Relaxed structures from a DFT study of the fcc Rh(111) / 7.1 F atoms per nm² / fcc Rh(111) junction

They can include metastable forms and reference structures, such as a clean host or a free molecule. Learned potentials proposed many of the starting structures, and made any amorphous part.

The stack (F4Rh85), relaxed in r2SCAN under constraints:
89
Lattice="8.0627 0 0 -4.0313 6.9825 0 0 0 33" pbc="T T F"
Rh 0 1.552 6.5
Rh 2.688 1.552 6.5
Rh 5.375 1.552 6.5
Rh -1.344 3.879 6.5
Rh 1.344 3.879 6.5
Rh 4.031 3.879 6.5
Rh -2.688 6.207 6.5
Rh 0 6.207 6.5
Rh 2.688 6.207 6.5
Rh 1.344 0.776 8.694
Rh 4.031 0.776 8.694
Rh 6.719 0.776 8.694
Rh 0 3.103 8.694
Rh 2.688 3.103 8.694
Rh 5.375 3.103 8.694
Rh -1.344 5.431 8.694
Rh 1.344 5.431 8.694
Rh 4.031 5.431 8.694
Rh 0.003 0.003 10.836
Rh 1.343 2.322 10.836
Rh 2.695 4.651 10.842
Rh 5.378 0.005 10.863
Rh 4.038 2.32 10.87
Rh 6.716 2.33 10.892
Rh -2.678 4.654 10.87
Rh -0.003 4.652 10.864
Rh -1.336 6.977 10.864
Rh 2.683 1.579 13.05
Rh 1.326 3.866 13.017
Rh 4.054 3.867 12.998
Rh -0.025 6.222 13.036
Rh 2.69 6.229 13.017
Rh -0.014 1.559 13.055
Rh 5.367 1.551 13.08
Rh -1.344 3.889 13.081
Rh -2.714 6.197 13.052
Rh 7.999 0.028 15.183
Rh 2.539 0.09 15.176
F 5.337 1.466 15.184
Rh 1.291 2.371 15.183
F 4.107 3.838 15.179
F -1.286 3.953 15.183
Rh 2.366 4.842 15.189
F 0.614 5.854 15.198
Rh -0.02 1.566 17.3
Rh 2.674 1.579 17.299
Rh 5.367 1.556 17.296
Rh -1.349 3.891 17.295
Rh -2.716 6.212 17.297
Rh -0.017 6.221 17.335
Rh 1.324 3.873 17.367
Rh 4.038 3.88 17.374
Rh 2.686 6.231 17.367
Rh 1.327 0.79 19.517
Rh 4.019 0.787 19.478
Rh 6.697 0.799 19.507
Rh -0.028 3.116 19.506
Rh 2.676 3.117 19.519
Rh 5.37 3.111 19.48
Rh -1.357 5.443 19.477
Rh 1.327 5.444 19.53
Rh 4.018 5.441 19.52
Rh 2.672 0.014 21.69
Rh 5.355 0.017 21.717
Rh 8.044 0.019 21.696
Rh 1.323 2.343 21.696
Rh 4.013 2.342 21.69
Rh 6.696 2.346 21.714
Rh -0.021 4.672 21.717
Rh 2.666 4.673 21.724
Rh 5.358 4.672 21.691
Rh -0.018 1.567 23.879
Rh 2.669 1.567 23.879
Rh 5.357 1.567 23.879
Rh -1.362 3.895 23.879
Rh 1.326 3.895 23.879
Rh 4.013 3.895 23.879
Rh -2.706 6.222 23.879
Rh -0.018 6.222 23.879
Rh 2.669 6.222 23.879
Rh 1.326 0.792 26.074
Rh 4.013 0.792 26.074
Rh 6.701 0.792 26.074
Rh -0.018 3.119 26.074
Rh 2.669 3.119 26.074
Rh 5.357 3.119 26.074
Rh -1.362 5.447 26.074
Rh 1.326 5.447 26.074
Rh 4.013 5.447 26.074

The stack (F4Rh85), relaxed in r2SCAN under constraints:
89
Lattice="8.0627 0 0 -4.0313 6.9825 0 0 0 33" pbc="T T F"
Rh 0 1.552 6.5
Rh 2.688 1.552 6.5
Rh 5.375 1.552 6.5
Rh -1.344 3.879 6.5
Rh 1.344 3.879 6.5
Rh 4.031 3.879 6.5
Rh -2.688 6.207 6.5
Rh 0 6.207 6.5
Rh 2.688 6.207 6.5
Rh 1.344 0.776 8.694
Rh 4.031 0.776 8.694
Rh 6.719 0.776 8.694
Rh 0 3.103 8.694
Rh 2.688 3.103 8.694
Rh 5.375 3.103 8.694
Rh -1.344 5.431 8.694
Rh 1.344 5.431 8.694
Rh 4.031 5.431 8.694
Rh 2.692 0.002 10.838
Rh -1.34 2.329 10.845
Rh 1.35 2.333 10.844
Rh 0.009 4.656 10.845
Rh 5.382 0.006 10.88
Rh 4.04 2.329 10.881
Rh 2.7 4.661 10.882
Rh 5.37 4.656 10.862
Rh 4.029 6.976 10.861
Rh 0.022 1.539 13.013
Rh 5.376 1.552 13.042
Rh -1.344 3.905 13.015
Rh 1.373 3.895 13.001
Rh 2.68 1.56 13.066
Rh 4.044 3.883 13.081
Rh -2.686 6.208 13.067
Rh 0.005 6.197 13.064
Rh 2.697 6.216 13.08
Rh 3.9 0.7 15.192
Rh 1.297 0.76 15.193
F 6.022 1.923 15.192
Rh -0.285 2.939 15.19
F 4.119 3.821 15.188
F 1.454 3.944 15.191
Rh -1.378 5.4 15.193
F 2.682 6.311 15.188
Rh 2.68 1.563 17.314
Rh 5.379 1.552 17.342
Rh 4.047 3.882 17.303
Rh -2.686 6.207 17.315
Rh 0.009 6.193 17.315
Rh 2.7 6.216 17.303
Rh 0.021 1.54 17.375
Rh -1.343 3.902 17.375
Rh 1.371 3.892 17.383
Rh 2.694 0.001 19.526
Rh 5.385 0.004 19.488
Rh -1.339 2.329 19.537
Rh 1.351 2.332 19.53
Rh 4.041 2.33 19.487
Rh 0.01 4.655 19.529
Rh 2.704 4.662 19.49
Rh 5.369 4.656 19.514
Rh 4.031 6.974 19.516
Rh 1.347 0.771 21.705
Rh 4.037 0.776 21.699
Rh 6.72 0.773 21.727
Rh 0 3.1 21.733
Rh 2.693 3.101 21.7
Rh 5.376 3.101 21.727
Rh -1.343 5.43 21.706
Rh 1.347 5.431 21.7
Rh 4.031 5.427 21.723
Rh 0.003 1.55 23.889
Rh 2.691 1.55 23.889
Rh 5.379 1.55 23.889
Rh -1.34 3.878 23.889
Rh 1.347 3.878 23.889
Rh 4.035 3.878 23.889
Rh -2.684 6.205 23.889
Rh 0.003 6.205 23.889
Rh 2.691 6.205 23.889
Rh -1.34 2.326 26.084
Rh 1.347 2.326 26.084
Rh 4.035 2.326 26.084
Rh -2.684 4.654 26.084
Rh 0.003 4.654 26.084
Rh 2.691 4.654 26.084
Rh -4.028 6.981 26.084
Rh -1.34 6.981 26.084
Rh 1.347 6.981 26.084

The stack (F4Rh87), relaxed in r2SCAN under constraints:
91
Lattice="8.0627 0 0 -4.0313 6.9825 0 0 0 33" pbc="T T F"
Rh 0 1.552 6.5
Rh 2.688 1.552 6.5
Rh 5.375 1.552 6.5
Rh -1.344 3.879 6.5
Rh 1.344 3.879 6.5
Rh 4.031 3.879 6.5
Rh -2.688 6.207 6.5
Rh 0 6.207 6.5
Rh 2.688 6.207 6.5
Rh 1.344 0.776 8.694
Rh 4.031 0.776 8.694
Rh 6.719 0.776 8.694
Rh 0 3.103 8.694
Rh 2.688 3.103 8.694
Rh 5.375 3.103 8.694
Rh -1.344 5.431 8.694
Rh 1.344 5.431 8.694
Rh 4.031 5.431 8.694
Rh -2.675 4.662 10.846
Rh 2.692 0.007 10.879
Rh 5.378 0 10.864
Rh -1.343 2.33 10.853
Rh 1.339 2.323 10.855
Rh 4.032 2.332 10.861
Rh 0.01 4.652 10.879
Rh 2.694 4.651 10.861
Rh -4.029 6.981 10.853
Rh 2.705 1.532 13.024
Rh 5.373 1.551 13.037
Rh 1.336 3.902 13.024
Rh 4.038 3.882 13.028
Rh 2.687 6.204 13.037
Rh -0.011 1.545 13.072
Rh -1.326 3.896 13.076
Rh -2.663 6.213 13.075
Rh 0.016 6.215 13.076
F 1.908 2.652 15.02
Rh 6.637 0.729 15.219
Rh 5.432 3.159 15.222
Rh 4.108 5.453 15.222
Rh 1.247 0.687 15.319
Rh -0.126 3.064 15.32
Rh -1.366 5.419 15.314
F 0.789 6.661 15.527
F 3.906 1.919 15.675
F 2.272 4.749 15.675
Rh 6.389 2.141 17.543
Rh 5.031 4.458 17.549
Rh 3.703 6.793 17.543
Rh 0.995 2.127 17.623
Rh -0.333 4.471 17.588
Rh -1.67 6.787 17.589
Rh 0.984 6.777 17.645
Rh 3.674 2.115 17.691
Rh 2.324 4.454 17.692
Rh 0.992 0.57 19.795
Rh 3.678 0.568 19.801
Rh 6.373 0.578 19.755
Rh -0.354 2.903 19.794
Rh 2.34 2.902 19.783
Rh 5.038 2.91 19.783
Rh -1.697 5.227 19.789
Rh 0.987 5.228 19.8
Rh 3.695 5.238 19.783
Rh 2.338 1.347 21.992
Rh -0.349 1.351 21.987
Rh 5.03 1.351 21.986
Rh -1.691 3.678 21.988
Rh 0.992 3.679 21.992
Rh 3.685 3.679 21.983
Rh -3.035 6.007 21.988
Rh -0.349 6.005 21.99
Rh 2.341 6.009 21.986
Rh 0.997 2.128 24.163
Rh 3.685 2.128 24.163
Rh 6.372 2.128 24.163
Rh -0.347 4.455 24.163
Rh 2.341 4.455 24.163
Rh 5.028 4.455 24.163
Rh -1.691 6.783 24.163
Rh 0.997 6.783 24.163
Rh 3.685 6.783 24.163
Rh 0.997 0.576 26.357
Rh 3.685 0.576 26.357
Rh 6.372 0.576 26.357
Rh -0.347 2.904 26.357
Rh 2.341 2.904 26.357
Rh 5.028 2.904 26.357
Rh -1.691 5.231 26.357
Rh 0.997 5.231 26.357
Rh 3.685 5.231 26.357

The stack (F4Rh88), relaxed in r2SCAN under constraints:
92
Lattice="8.0627 0 0 -4.0313 6.9825 0 0 0 33" pbc="T T F"
Rh 0 1.552 6.5
Rh 2.688 1.552 6.5
Rh 5.375 1.552 6.5
Rh -1.344 3.879 6.5
Rh 1.344 3.879 6.5
Rh 4.031 3.879 6.5
Rh -2.688 6.207 6.5
Rh 0 6.207 6.5
Rh 2.688 6.207 6.5
Rh 1.344 0.776 8.694
Rh 4.031 0.776 8.694
Rh 6.719 0.776 8.694
Rh 0 3.103 8.694
Rh 2.688 3.103 8.694
Rh 5.375 3.103 8.694
Rh -1.344 5.431 8.694
Rh 1.344 5.431 8.694
Rh 4.031 5.431 8.694
Rh 1.331 2.324 10.843
Rh 4.054 2.339 10.848
Rh -1.344 6.952 10.841
Rh 5.38 0.002 10.88
Rh -1.332 2.327 10.867
Rh 0.013 4.646 10.86
Rh -2.677 4.658 10.862
Rh 2.699 4.661 10.868
Rh 4.026 6.978 10.896
Rh 2.714 1.545 12.857
Rh 1.326 3.867 12.992
Rh -0.018 6.181 13.047
Rh 0 1.538 13.136
Rh 5.379 1.566 13.059
Rh -1.329 3.892 13.107
Rh 4.051 3.878 13.057
Rh -2.707 6.202 13.137
Rh 2.658 6.193 13.132
F 2.65 1.377 14.78
Rh 5.486 3.203 15.237
F 2.026 3.609 15.224
Rh 6.626 0.784 15.372
Rh -0.102 3.044 15.413
Rh -1.457 5.441 15.409
Rh 1.247 5.405 15.398
Rh 3.95 5.37 15.377
Rh 1.037 0.624 15.549
F 4.497 0.216 15.583
F 3.88 2.452 16.019
Rh 5.2 4.611 17.65
Rh 1.145 2.26 17.733
Rh 6.523 2.291 17.653
Rh -0.171 4.614 17.658
Rh 2.507 4.63 17.749
Rh -1.562 6.934 17.736
Rh 3.817 6.919 17.681
Rh 1.164 6.942 17.807
Rh 3.806 2.283 17.944
Rh -0.212 1.501 19.909
Rh 2.463 1.487 19.942
Rh 5.191 1.504 19.944
Rh -1.541 3.831 19.88
Rh 1.14 3.826 19.9
Rh 3.833 3.86 19.946
Rh -0.213 6.148 19.915
Rh -2.898 6.151 19.916
Rh 2.477 6.164 19.919
Rh 1.139 0.723 22.131
Rh 3.834 0.723 22.127
Rh 6.528 0.722 22.117
Rh -0.199 3.054 22.115
Rh 2.486 3.055 22.126
Rh 5.18 3.056 22.123
Rh -1.542 5.379 22.115
Rh 1.14 5.375 22.132
Rh 3.834 5.388 22.119
Rh 1.145 2.277 24.295
Rh 3.833 2.277 24.295
Rh 6.52 2.277 24.295
Rh -0.198 4.604 24.295
Rh 2.489 4.604 24.295
Rh 5.177 4.604 24.295
Rh -1.542 6.932 24.295
Rh 1.145 6.932 24.295
Rh 3.833 6.932 24.295
Rh -0.198 1.501 26.489
Rh 2.489 1.501 26.489
Rh 5.177 1.501 26.489
Rh -1.542 3.828 26.489
Rh 1.145 3.828 26.489
Rh 3.833 3.828 26.489
Rh -2.886 6.156 26.489
Rh -0.198 6.156 26.489
Rh 2.489 6.156 26.489

The stack (F4Rh85, net moment 10.1 μB), relaxed in r2SCAN under constraints:
89
Lattice="8.0627 0 0 -4.0313 6.9825 0 0 0 33" pbc="T T F"
Rh 0 1.552 6.5
Rh 2.688 1.552 6.5
Rh 5.375 1.552 6.5
Rh -1.344 3.879 6.5
Rh 1.344 3.879 6.5
Rh 4.031 3.879 6.5
Rh -2.688 6.207 6.5
Rh 0 6.207 6.5
Rh 2.688 6.207 6.5
Rh 1.344 0.776 8.694
Rh 4.031 0.776 8.694
Rh 6.719 0.776 8.694
Rh 0 3.103 8.694
Rh 2.688 3.103 8.694
Rh 5.375 3.103 8.694
Rh -1.344 5.431 8.694
Rh 1.344 5.431 8.694
Rh 4.031 5.431 8.694
Rh 2.692 0.002 10.84
Rh -1.339 2.33 10.848
Rh 1.351 2.334 10.847
Rh 0.01 4.657 10.848
Rh 5.382 0.005 10.884
Rh 4.039 2.33 10.884
Rh 2.701 4.662 10.887
Rh 5.369 4.656 10.864
Rh 4.029 6.976 10.863
Rh 0.022 1.543 13.014
Rh 5.377 1.553 13.035
Rh -1.341 3.903 13.015
Rh 1.373 3.896 13.006
Rh 2.679 1.559 13.065
Rh 4.045 3.882 13.084
Rh -2.687 6.208 13.062
Rh 0.003 6.197 13.064
Rh 2.697 6.217 13.084
Rh 1.297 0.75 15.198
Rh 3.901 0.702 15.198
F 6.003 1.912 15.198
Rh -0.306 2.927 15.197
F 4.112 3.819 15.192
F 1.436 3.933 15.195
Rh -1.388 5.405 15.198
F 2.677 6.306 15.192
Rh 2.679 1.562 17.325
Rh 4.048 3.882 17.31
Rh -2.688 6.206 17.328
Rh 0.008 6.193 17.325
Rh 2.7 6.217 17.311
Rh 0.021 1.544 17.386
Rh 5.38 1.553 17.361
Rh -1.34 3.901 17.386
Rh 1.372 3.893 17.39
Rh 2.693 0.001 19.537
Rh 5.385 0.003 19.499
Rh -1.337 2.329 19.548
Rh 1.353 2.333 19.541
Rh 4.041 2.331 19.498
Rh 0.012 4.656 19.54
Rh 2.704 4.663 19.498
Rh 5.369 4.656 19.526
Rh 4.03 6.974 19.527
Rh 1.347 0.772 21.714
Rh 4.037 0.776 21.707
Rh 6.72 0.773 21.736
Rh 0.001 3.101 21.742
Rh 2.693 3.102 21.709
Rh 5.376 3.101 21.736
Rh -1.343 5.43 21.714
Rh 1.347 5.431 21.708
Rh 4.03 5.427 21.732
Rh 0.004 1.551 23.901
Rh 2.691 1.551 23.901
Rh 5.379 1.551 23.901
Rh -1.34 3.878 23.901
Rh 1.347 3.878 23.901
Rh 4.035 3.878 23.901
Rh -2.684 6.206 23.901
Rh 0.004 6.206 23.901
Rh 2.691 6.206 23.901
Rh -1.34 2.327 26.096
Rh 1.347 2.327 26.096
Rh 4.035 2.327 26.096
Rh -2.684 4.654 26.096
Rh 0.004 4.654 26.096
Rh 2.691 4.654 26.096
Rh -4.028 6.982 26.096
Rh -1.34 6.982 26.096
Rh 1.347 6.982 26.096

The stack (F4Rh85, net moment 5 μB), relaxed in r2SCAN under constraints:
89
Lattice="8.0627 0 0 -4.0313 6.9825 0 0 0 33" pbc="T T F"
Rh 0 1.552 6.5
Rh 2.688 1.552 6.5
Rh 5.375 1.552 6.5
Rh -1.344 3.879 6.5
Rh 1.344 3.879 6.5
Rh 4.031 3.879 6.5
Rh -2.688 6.207 6.5
Rh 0 6.207 6.5
Rh 2.688 6.207 6.5
Rh 1.344 0.776 8.694
Rh 4.031 0.776 8.694
Rh 6.719 0.776 8.694
Rh 0 3.103 8.694
Rh 2.688 3.103 8.694
Rh 5.375 3.103 8.694
Rh -1.344 5.431 8.694
Rh 1.344 5.431 8.694
Rh 4.031 5.431 8.694
Rh -0.001 0.001 10.877
Rh -1.342 2.329 10.872
Rh 1.343 2.329 10.876
Rh 4.036 2.324 10.865
Rh -2.682 4.653 10.868
Rh 0.002 4.654 10.872
Rh 2.686 4.654 10.876
Rh -1.34 6.977 10.868
Rh 1.343 6.98 10.872
Rh 2.694 1.555 13.046
Rh 4.032 3.873 13.046
Rh 5.387 1.546 13.079
Rh 0.007 1.557 13.074
Rh -1.335 3.872 13.084
Rh 1.342 3.881 13.105
Rh -2.681 6.204 13.053
Rh 0.012 6.206 13.084
Rh 2.687 6.2 13.075
Rh 1.349 0.795 15.216
Rh 6.701 0.788 15.232
Rh 5.374 3.13 15.249
Rh -1.319 5.419 15.205
Rh 4.018 5.418 15.216
Rh 4.008 0.767 15.25
Rh -0.006 3.101 15.286
Rh 2.674 3.112 15.253
Rh 1.346 5.442 15.287
F 7.316 0.433 17.385
Rh 2.639 1.586 17.384
Rh 5.229 1.639 17.388
F -0.052 3.029 17.397
Rh 3.98 3.907 17.385
F -1.287 5.4 17.394
F 1.386 5.511 17.397
Rh -3.03 6.406 17.387
Rh 4.013 0.765 19.523
Rh 6.703 0.787 19.547
Rh -0.001 3.098 19.497
Rh 2.679 3.108 19.522
Rh 5.375 3.125 19.525
Rh 1.351 5.438 19.497
Rh 1.355 0.791 19.559
Rh -1.313 5.415 19.575
Rh 4.025 5.415 19.559
Rh 5.39 1.543 21.711
Rh 0.01 1.554 21.712
Rh 2.698 1.552 21.737
Rh -1.332 3.868 21.702
Rh 1.347 3.879 21.682
Rh 4.036 3.87 21.737
Rh -2.674 6.2 21.733
Rh 0.016 6.203 21.702
Rh 2.691 6.199 21.712
Rh -1.337 2.324 23.884
Rh 1.35 2.324 23.884
Rh 4.038 2.324 23.884
Rh -2.681 4.652 23.884
Rh 0.006 4.652 23.884
Rh 2.694 4.652 23.884
Rh -4.025 6.979 23.884
Rh -1.337 6.979 23.884
Rh 1.35 6.979 23.884
Rh 1.35 0.773 26.078
Rh 4.038 0.773 26.078
Rh 6.725 0.773 26.078
Rh 0.006 3.1 26.078
Rh 2.694 3.1 26.078
Rh 5.381 3.1 26.078
Rh -1.337 5.428 26.078
Rh 1.35 5.428 26.078
Rh 4.038 5.428 26.078

One of the parted halves (FRh36), relaxed in r2SCAN with the first 18 atoms held:
37
Lattice="8.0627 0 0 -4.0313 6.9825 0 0 0 33" pbc="T T F"
Rh 0 1.552 6.5
Rh 2.688 1.552 6.5
Rh 5.375 1.552 6.5
Rh -1.344 3.879 6.5
Rh 1.344 3.879 6.5
Rh 4.031 3.879 6.5
Rh -2.688 6.207 6.5
Rh 0 6.207 6.5
Rh 2.688 6.207 6.5
Rh 1.344 0.776 8.694
Rh 4.031 0.776 8.694
Rh 6.719 0.776 8.694
Rh 0 3.103 8.694
Rh 2.688 3.103 8.694
Rh 5.375 3.103 8.694
Rh -1.344 5.431 8.694
Rh 1.344 5.431 8.694
Rh 4.031 5.431 8.694
Rh 0.002 0.001 10.838
Rh 2.686 0.001 10.838
Rh 1.344 2.324 10.837
Rh 4.033 2.328 10.833
Rh 6.717 2.328 10.833
Rh 5.375 4.653 10.832
Rh 5.375 0.023 10.879
Rh -0.02 4.642 10.877
Rh 2.707 4.642 10.877
Rh 0.019 1.542 12.998
Rh 2.668 1.542 12.998
Rh 5.375 1.512 13.025
Rh -1.307 3.901 13.025
Rh 1.345 3.876 13.003
Rh 3.995 3.9 13.027
Rh -2.687 6.232 12.998
Rh -0.003 6.208 13.003
Rh 2.691 6.207 13.003
F 5.376 3.108 14.58

One of the parted halves (F3Rh51), relaxed in r2SCAN with the first 18 atoms held:
54
Lattice="8.0627 0 0 -4.0313 6.9825 0 0 0 33" pbc="T T F"
Rh -1.084 2.183 24.126
Rh 1.603 2.183 24.126
Rh 4.291 2.183 24.126
Rh -2.428 4.51 24.126
Rh 0.259 4.51 24.126
Rh 2.947 4.51 24.126
Rh -3.772 6.837 24.126
Rh -1.084 6.837 24.126
Rh 1.603 6.837 24.126
Rh 0.259 1.407 26.321
Rh 2.947 1.407 26.321
Rh 5.635 1.407 26.321
Rh -1.084 3.734 26.321
Rh 1.603 3.734 26.321
Rh 4.291 3.734 26.321
Rh -2.428 6.062 26.321
Rh 0.259 6.062 26.321
Rh 2.947 6.062 26.321
F 0.335 1.224 14.202
F 1.807 3.75 14.215
F -2.574 4.592 14.275
Rh 0.288 2.937 15.423
Rh 6.956 0.537 15.46
Rh 4.359 0.589 15.528
Rh 5.642 2.881 15.451
Rh -1.016 5.316 15.451
Rh 1.673 5.351 15.46
Rh -1.059 2.186 17.56
Rh 1.615 2.176 17.57
Rh 4.256 2.219 17.557
Rh -2.457 4.526 17.566
Rh 0.269 4.487 17.558
Rh 2.969 4.5 17.558
Rh -3.752 6.824 17.558
Rh -1.134 6.848 17.557
Rh 1.632 6.823 17.579
Rh 2.946 1.407 19.731
Rh -1.073 3.728 19.745
Rh 4.287 3.741 19.737
Rh -2.435 6.062 19.738
Rh 0.257 1.399 19.753
Rh 5.623 1.415 19.771
Rh 1.608 3.739 19.752
Rh 0.247 6.067 19.771
Rh 2.935 6.068 19.754
Rh 6.979 0.631 21.938
Rh 0.259 2.96 21.934
Rh 1.604 5.286 21.937
Rh 1.604 0.63 21.959
Rh 4.284 0.635 21.966
Rh 2.95 2.959 21.96
Rh 5.633 2.964 21.963
Rh -1.09 5.285 21.963
Rh 4.295 5.284 21.964

One of the parted halves (F4Rh42), relaxed in r2SCAN with the first 18 atoms held:
46
Lattice="8.0627 0 0 -4.0313 6.9825 0 0 0 33" pbc="T T F"
Rh 0 1.552 6.5
Rh 2.688 1.552 6.5
Rh 5.375 1.552 6.5
Rh -1.344 3.879 6.5
Rh 1.344 3.879 6.5
Rh 4.031 3.879 6.5
Rh -2.688 6.207 6.5
Rh 0 6.207 6.5
Rh 2.688 6.207 6.5
Rh 1.344 0.776 8.694
Rh 4.031 0.776 8.694
Rh 6.719 0.776 8.694
Rh 0 3.103 8.694
Rh 2.688 3.103 8.694
Rh 5.375 3.103 8.694
Rh -1.344 5.431 8.694
Rh 1.344 5.431 8.694
Rh 4.031 5.431 8.694
Rh 4.023 2.324 10.847
Rh 0.002 4.652 10.844
Rh -1.341 6.982 10.846
Rh 1.35 6.977 10.85
Rh 1.34 2.324 10.882
Rh 6.707 2.338 10.872
Rh -2.687 4.659 10.861
Rh 2.685 4.655 10.892
Rh 4.028 6.981 10.887
Rh 5.374 1.566 13.029
Rh -0.019 6.212 13.047
Rh 0.04 1.544 13.074
Rh 2.669 1.559 13.072
Rh 1.377 3.845 13.062
Rh -1.368 3.856 13.101
Rh 4.026 3.879 13.064
Rh -2.69 6.214 13.061
Rh 2.738 6.181 13.074
Rh 3.983 0.738 15.126
Rh 1.3 5.534 15.15
Rh 6.646 0.764 15.159
Rh 5.307 3.07 15.199
Rh -1.313 5.528 15.155
Rh 0.02 3.144 15.27
F 0.19 1.317 16.276
F 5.187 4.864 16.263
F 1.543 3.98 16.436
F 3.986 2.184 16.56

One of the parted halves (Rh45), relaxed in r2SCAN with the first 18 atoms held:
45
Lattice="8.0627 0 0 -4.0313 6.9825 0 0 0 33" pbc="T T F"
Rh -1.084 2.183 24.126
Rh 1.603 2.183 24.126
Rh 4.291 2.183 24.126
Rh -2.428 4.51 24.126
Rh 0.259 4.51 24.126
Rh 2.947 4.51 24.126
Rh -3.772 6.837 24.126
Rh -1.084 6.837 24.126
Rh 1.603 6.837 24.126
Rh 0.259 1.407 26.321
Rh 2.947 1.407 26.321
Rh 5.635 1.407 26.321
Rh -1.084 3.734 26.321
Rh 1.603 3.734 26.321
Rh 4.291 3.734 26.321
Rh -2.428 6.062 26.321
Rh 0.259 6.062 26.321
Rh 2.947 6.062 26.321
Rh -1.085 2.178 17.599
Rh 1.602 2.178 17.6
Rh 4.29 2.178 17.6
Rh -2.429 4.506 17.6
Rh 0.259 4.506 17.6
Rh 2.946 4.505 17.599
Rh -3.773 6.833 17.6
Rh -1.085 6.833 17.599
Rh 1.603 6.833 17.6
Rh 0.259 1.404 19.751
Rh 2.946 1.404 19.75
Rh 5.634 1.404 19.751
Rh -1.085 3.731 19.75
Rh 1.603 3.732 19.751
Rh 4.29 3.732 19.751
Rh -2.429 6.059 19.751
Rh 0.259 6.059 19.751
Rh 2.946 6.059 19.751
Rh 1.603 0.63 21.942
Rh 4.291 0.63 21.941
Rh 6.978 0.63 21.941
Rh 0.259 2.957 21.941
Rh 2.947 2.957 21.941
Rh 5.634 2.957 21.941
Rh -1.085 5.284 21.941
Rh 1.603 5.285 21.942
Rh 4.29 5.285 21.941

One of the parted halves (F4Rh51), relaxed in r2SCAN with the first 18 atoms held:
55
Lattice="8.0627 0 0 -4.0313 6.9825 0 0 0 33" pbc="T T F"
Rh -1.084 2.183 24.126
Rh 1.603 2.183 24.126
Rh 4.291 2.183 24.126
Rh -2.428 4.51 24.126
Rh 0.259 4.51 24.126
Rh 2.947 4.51 24.126
Rh -3.772 6.837 24.126
Rh -1.084 6.837 24.126
Rh 1.603 6.837 24.126
Rh 0.259 1.407 26.321
Rh 2.947 1.407 26.321
Rh 5.635 1.407 26.321
Rh -1.084 3.734 26.321
Rh 1.603 3.734 26.321
Rh 4.291 3.734 26.321
Rh -2.428 6.062 26.321
Rh 0.259 6.062 26.321
Rh 2.947 6.062 26.321
F 1.639 3.878 14.057
F 4.072 2.092 14.218
F 0.426 1.214 14.341
F -2.579 4.712 14.318
Rh 5.631 2.902 15.356
Rh 0.32 3 15.427
Rh 4.329 0.52 15.477
Rh 6.951 0.523 15.467
Rh -1.014 5.311 15.468
Rh 1.66 5.319 15.496
Rh -1.06 2.199 17.521
Rh 1.609 2.184 17.567
Rh 4.263 2.211 17.57
Rh -2.466 4.516 17.552
Rh 0.262 4.501 17.593
Rh 2.971 4.499 17.556
Rh -3.765 6.829 17.567
Rh 1.621 6.832 17.574
Rh -1.133 6.863 17.56
Rh 0.257 1.401 19.747
Rh 2.948 1.409 19.729
Rh -1.076 3.723 19.74
Rh 4.292 3.736 19.734
Rh -2.43 6.059 19.729
Rh 5.634 1.41 19.777
Rh 1.611 3.74 19.761
Rh 0.25 6.068 19.77
Rh 2.943 6.061 19.764
Rh 6.981 0.633 21.939
Rh 0.259 2.959 21.936
Rh 1.604 5.286 21.941
Rh 1.606 0.629 21.954
Rh 4.286 0.634 21.967
Rh 2.951 2.958 21.961
Rh 5.635 2.962 21.966
Rh -1.089 5.284 21.963
Rh 4.295 5.283 21.959

One of the parted halves (FRh36), relaxed in r2SCAN with the first 18 atoms held:
37
Lattice="8.0627 0 0 -4.0313 6.9825 0 0 0 33" pbc="T T F"
Rh 0 1.552 6.5
Rh 2.688 1.552 6.5
Rh 5.375 1.552 6.5
Rh -1.344 3.879 6.5
Rh 1.344 3.879 6.5
Rh 4.031 3.879 6.5
Rh -2.688 6.207 6.5
Rh 0 6.207 6.5
Rh 2.688 6.207 6.5
Rh 1.344 0.776 8.694
Rh 4.031 0.776 8.694
Rh 6.719 0.776 8.694
Rh 0 3.103 8.694
Rh 2.688 3.103 8.694
Rh 5.375 3.103 8.694
Rh -1.344 5.431 8.694
Rh 1.344 5.431 8.694
Rh 4.031 5.431 8.694
Rh 5.377 0.001 10.838
Rh 8.061 0 10.837
Rh 1.345 2.328 10.832
Rh 4.03 2.328 10.832
Rh 6.72 2.323 10.836
Rh 2.688 4.654 10.832
Rh 2.688 0.022 10.878
Rh 0.02 4.642 10.878
Rh 5.356 4.642 10.876
Rh -0.02 1.541 12.997
Rh 2.688 1.512 13.024
Rh 5.395 1.543 12.998
Rh -1.342 3.875 13.002
Rh 1.307 3.9 13.027
Rh 4.07 3.902 13.023
Rh -2.69 6.208 13.002
Rh 0.004 6.207 13.003
Rh 2.688 6.232 12.999
F 2.673 3.112 14.578

One of the parted halves (F3Rh51), relaxed in r2SCAN with the first 18 atoms held:
54
Lattice="8.0627 0 0 -4.0313 6.9825 0 0 0 33" pbc="T T F"
Rh -1.084 2.183 24.126
Rh 1.603 2.183 24.126
Rh 4.291 2.183 24.126
Rh -2.428 4.51 24.126
Rh 0.259 4.51 24.126
Rh 2.947 4.51 24.126
Rh -3.772 6.837 24.126
Rh -1.084 6.837 24.126
Rh 1.603 6.837 24.126
Rh 0.259 1.407 26.321
Rh 2.947 1.407 26.321
Rh 5.635 1.407 26.321
Rh -1.084 3.734 26.321
Rh 1.603 3.734 26.321
Rh 4.291 3.734 26.321
Rh -2.428 6.062 26.321
Rh 0.259 6.062 26.321
Rh 2.947 6.062 26.321
F 0.45 1.431 14.2
F 3.037 5.876 14.218
F 4.154 2.258 14.269
Rh 7.01 0.615 15.423
Rh 4.299 0.551 15.45
Rh 0.33 3.02 15.462
Rh 5.704 2.989 15.452
Rh -1.013 5.245 15.528
Rh 1.582 5.188 15.459
Rh -1.074 2.161 17.56
Rh 1.626 2.173 17.559
Rh 4.262 2.198 17.565
Rh -2.477 4.521 17.556
Rh 0.289 4.495 17.579
Rh 2.967 4.496 17.559
Rh -3.76 6.831 17.57
Rh 1.629 6.841 17.558
Rh -1.119 6.875 17.558
Rh 2.944 1.414 19.737
Rh 5.646 1.4 19.745
Rh 4.284 3.735 19.738
Rh -2.429 6.063 19.73
Rh 0.265 1.412 19.752
Rh -1.097 3.74 19.77
Rh 1.592 3.741 19.754
Rh 0.249 6.071 19.772
Rh 2.945 6.055 19.752
Rh 6.978 0.632 21.934
Rh 0.261 2.959 21.938
Rh 1.604 5.287 21.938
Rh 1.606 0.632 21.96
Rh 4.289 0.637 21.963
Rh 2.952 2.957 21.964
Rh 5.63 2.958 21.963
Rh -1.09 5.29 21.965
Rh 4.292 5.285 21.959
